Relaxed structures: R-3m Bi2Te2Se(0001) on Fm-3m BaF2(111)

1 cell of Bi2Te2Se(0001) on 1 of BaF2(111), with [2-1-10] along [10-1]; the film is strained by +1.1% and +1.1% in the plane and −0.1% along its normal. The learned potential PET-MAD placed the film on the substrate, for up to three pairs of terminations. DFT then relaxed up to 6 Å on each side of the interface, with the rest of the substrate held and the rest of the film rigid, and the same atoms of each slab alone.

The interface (6 Ba, 6 Bi, 12 F, 3 Se and 6 Te atoms), relaxed in r2SCAN+rVV10:
33
Lattice="4.3524 0 0 -2.1762 3.7693 0 0 0 64" pbc="T T F"
F 2.177 3.768 7.221
Ba 2.173 1.251 8.046
F -0.001 2.509 8.953
F 2.177 1.258 10.69
Ba -0.005 2.512 11.6
F 0 0 12.501
F 0 2.513 14.277
Ba 0 0 15.166
F 2.176 1.256 16.054
F 0 0 17.831
Ba 2.176 1.256 18.72
F 0 2.513 19.608
F 2.176 1.256 21.385
Ba 0 2.511 22.284
F 2.176 3.769 23.194
F -0.001 2.512 24.923
Ba 2.174 3.768 25.833
F 2.174 1.255 26.635
Te -0.027 2.502 29.103
Bi 2.142 3.761 30.833
Se 2.146 1.246 32.658
Bi -0.037 2.505 34.488
Te 2.14 3.761 36.229
Te 2.14 1.249 39.375
Bi -0.036 2.505 41.116
Se 2.139 3.762 42.953
Bi 2.139 1.249 44.791
Te -0.037 2.505 46.532
Te 2.14 3.762 49.678
Bi 2.14 1.249 51.419
Se -0.037 2.511 53.233
Bi 2.139 3.769 55.069
Te 2.14 1.259 56.801

The strained slab of R-3m Bi2Te2Se(0001) alone (6 Bi, 3 Se and 6 Te atoms), relaxed in r2SCAN+rVV10:
15
Lattice="4.3524 0 0 -2.1762 3.7693 0 0 0 40.96" pbc="T T F"
Te -0.033 2.502 6.636
Bi 2.142 3.759 8.367
Se 2.141 1.245 10.197
Bi -0.041 2.497 12.011
Te 2.136 3.753 13.752
Te 2.136 1.241 16.898
Bi -0.04 2.497 18.639
Se 2.135 3.753 20.476
Bi 2.135 1.24 22.314
Te -0.041 2.497 24.055
Te 2.136 3.754 27.201
Bi 2.136 1.241 28.942
Se -0.041 2.503 30.756
Bi 2.135 3.761 32.591
Te 2.136 1.251 34.324
